Relaxed crystal structures

Rb2CoO3 (Cmcm), relaxed in r2SCAN+U:
{"group": "Cmcm", "cell": {"a": 10.203, "b": 7.298, "c": 5.343}, "sites": [["Rb", "8g", 0.161, 0.1547, 0.25], ["Co", "4c", 0, 0.5731, 0.25], ["O", "4c", 0, 0.818, 0.25], ["O", "8e", 0.3817, 0, 0]]}

RbBiO2 (C2/c), relaxed in r2SCAN+U:
{"group": "C2/c", "cell": {"a": 8.091, "b": 8.506, "c": 5.981, "beta": 123.81}, "sites": [["Rb", "4e", 0, 0.634, 0.25], ["Bi", "4e", 0, 0.0972, 0.25], ["O", "8f", 0.1818, 0.9405, 0.2147]]}

Rb2Sn2O3 (R-3m), relaxed in r2SCAN+U:
{"group": "R-3m", "cell": {"a": 6.11, "c": 15.124}, "sites": [["Rb", "3a", 0, 0, 0], ["Rb", "3b", 0, 0, 0.5], ["Sn", "6c", 0, 0, 0.2643], ["O", "9e", 0.5, 0, 0]]}

RbLaO2 (R-3m), relaxed in r2SCAN+U:
{"group": "R-3m", "cell": {"a": 3.738, "c": 19.609}, "sites": [["Rb", "3a", 0, 0, 0], ["La", "3b", 0, 0, 0.5], ["O", "6c", 0, 0, 0.2275]]}

Rb2Na4O3 (P-3m1), relaxed in r2SCAN+U:
{"group": "P-3m1", "cell": {"a": 3.964, "c": 12.618}, "sites": [["O", "1a", 0, 0, 0], ["Na", "2d", "1/3", "2/3", 0.0619], ["Na", "2c", 0, 0, 0.1859], ["O", "2d", "1/3", "2/3", 0.2492], ["Rb", "2d", "2/3", "1/3", 0.3593]]}

Rb2Li4O3 (C2/m), relaxed in r2SCAN+U:
{"group": "C2/m", "cell": {"a": 14.952, "b": 3.433, "c": 4.761, "beta": 97.99}, "sites": [["O", "2a", 0, 0, 0], ["Li", "4i", 0.5132, 0, 0.2458], ["O", "4i", 0.6088, 0, 0.5921], ["Li", "4i", 0.0795, 0, 0.7093], ["Rb", "4i", 0.1819, 0, 0.2305]]}

Rb2Sr3O4 (P-3m1), relaxed in r2SCAN+U:
{"group": "P-3m1", "cell": {"a": 3.72, "c": 16.447}, "sites": [["Sr", "1a", 0, 0, 0], ["O", "2d", "1/3", "2/3", 0.0892], ["Sr", "2d", "2/3", "1/3", 0.1789], ["O", "2c", 0, 0, 0.2664], ["Rb", "2d", "1/3", "2/3", 0.3594]]}

RbScO2 (R-3m), relaxed in r2SCAN+U:
{"group": "R-3m", "cell": {"a": 3.267, "c": 21.377}, "sites": [["Rb", "3a", 0, 0, 0], ["Sc", "3b", 0, 0, 0.5], ["O", "6c", 0, 0, 0.1177]]}
